Relaxed structures from a DFT study of Mg on Ti's site in TiO2 (P42/mnm)

They can include metastable forms, forms that only their symmetry keeps from distorting, and reference structures, such as a clean host or a free molecule. Many lattices were held, and may come from another functional. Learned potentials proposed many of the starting structures, and made any amorphous part.

A supercell with the defect (1 Mg, 96 O and 47 Ti atoms, charge -2), relaxed in r2SCAN:
144
Lattice="0 9.1924 8.8595 9.1924 0 -8.8595 0 9.1924 -8.8595" pbc="T T T"
O 7.787 7.787 -14.754
Ti 9.191 9.191 -14.808
O 8.298 5.497 -13.291
O 5.498 8.298 -13.29
O 8.289 10.097 -13.269
Ti 9.182 4.584 -11.814
O 7.791 7.791 -11.806
Ti 4.583 9.18 -11.814
O 5.99 10.592 -11.808
O 7.792 12.394 -11.807
O 8.294 5.494 -10.333
Ti 6.896 6.897 -10.342
O 5.493 8.293 -10.333
O 3.698 10.087 -10.341
O 8.289 10.094 -10.329
Ti 6.896 11.48 -10.341
O 5.496 12.888 -10.337
O 8.298 14.686 -10.341
O 7.804 3.19 -8.86
Ti 4.595 4.595 -8.859
O 5.999 5.999 -8.86
O 3.188 7.802 -8.859
O 7.793 7.793 -8.86
Ti 4.595 9.191 -8.86
O 5.987 10.592 -8.86
O 7.792 12.395 -8.86
Ti 9.187 13.779 -8.86
Ti 6.949 2.254 -7.385
O 5.494 3.7 -7.382
O 3.699 5.493 -7.382
O 8.294 5.495 -7.387
Ti 2.245 6.94 -7.384
Ti 6.894 6.897 -7.378
O 5.493 8.293 -7.387
O 3.697 10.087 -7.379
O 8.29 10.094 -7.39
Ti 2.275 11.47 -7.407
Ti 6.897 11.482 -7.379
O 5.496 12.888 -7.383
O 8.298 14.686 -7.379
Ti 6.914 16.106 -7.408
O 8.265 0.929 -7.295
O 0.928 8.263 -7.295
O 5.976 1.409 -5.892
O 3.197 3.196 -5.908
O 7.785 3.219 -5.892
Ti 4.597 4.597 -5.945
Ti 9.185 4.589 -5.906
O 1.408 5.974 -5.892
O 5.997 5.997 -5.908
O 3.216 7.783 -5.892
O 7.791 7.792 -5.914
Ti 4.58 9.18 -5.906
O 1.405 10.597 -5.895
O 5.99 10.592 -5.912
O 3.201 12.393 -5.897
O 7.792 12.394 -5.913
Ti 4.596 13.787 -5.899
O 5.992 15.183 -5.898
O 8.289 10.097 -4.451
Ti 2.312 2.311 -4.412
Ti 6.886 2.309 -4.423
O 5.496 3.697 -4.428
O 3.697 5.496 -4.429
O 8.299 5.499 -4.429
Ti 2.306 6.882 -4.422
Ti 6.888 6.887 -4.414
O 0.904 8.287 -4.409
O 5.498 8.298 -4.429
O 3.694 10.086 -4.431
Ti 2.307 11.5 -4.444
Ti 6.883 11.498 -4.438
O 0.894 12.887 -4.431
O 5.496 12.889 -4.432
O 3.697 14.688 -4.432
Ti 2.308 16.077 -4.437
Ti 6.884 16.076 -4.446
O 3.202 3.202 -2.962
Ti 4.6 4.599 -2.959
O 5.992 5.992 -2.963
O 7.788 7.788 -2.965
Ti 0 9.192 -2.985
Ti 4.609 9.202 -2.954
O 5.976 10.601 -2.968
O 3.196 12.388 -2.952
O 7.784 12.41 -2.969
Ti 0.009 13.797 -2.954
O 1.408 15.167 -2.968
O 5.996 15.188 -2.952
O 3.217 16.976 -2.968
O 1.401 5.99 -2.947
O 3.202 7.792 -2.948
O 1.401 10.594 -2.946
Ti 4.596 13.788 -2.914
O 8.265 10.122 -1.565
O 0.928 17.456 -1.564
Ti 2.278 2.279 -1.45
O 0.895 3.699 -1.481
O 3.697 5.497 -1.477
Ti 2.295 6.902 -1.481
Ti 6.917 6.916 -1.451
O 0.903 8.29 -1.469
O 5.496 8.298 -1.481
O 3.7 10.092 -1.473
Ti 6.945 11.444 -1.476
Ti 2.297 11.487 -1.48
O 0.899 12.89 -1.473
O 5.493 12.892 -1.478
O 3.699 14.685 -1.478
Ti 2.245 16.132 -1.475
Mg 0.001 0.001 0
O 1.436 1.437 0
O 3.206 3.207 0.001
Ti 0.006 4.607 0
Ti 4.597 4.596 0
O 1.401 5.989 0
O 5.987 5.986 -0.001
O 3.205 7.793 0
O 7.757 7.756 0.001
Ti 0 9.191 0.001
Ti 4.597 9.194 0
O 1.4 10.592 0
O 6.005 10.583 0
O 3.194 12.386 0
O 1.388 15.195 0
O 0.894 3.699 1.481
O 3.697 5.497 1.477
Ti 2.299 6.904 1.481
O 0.904 8.291 1.469
O 5.495 8.299 1.481
O 3.7 10.092 1.473
Ti 2.295 11.487 1.483
O 0.899 12.89 1.473
O 1.401 5.991 2.947
O 3.203 7.793 2.948
O 1.402 10.594 2.946
Ti 0.002 9.193 2.986
Ti 4.612 9.206 2.954
Ti 0.007 13.797 2.954
O 0.905 8.288 4.409
O 3.696 10.087 4.431
O 0.895 12.887 4.431
Ti 0.002 9.195 5.949
O 1.406 10.598 5.894
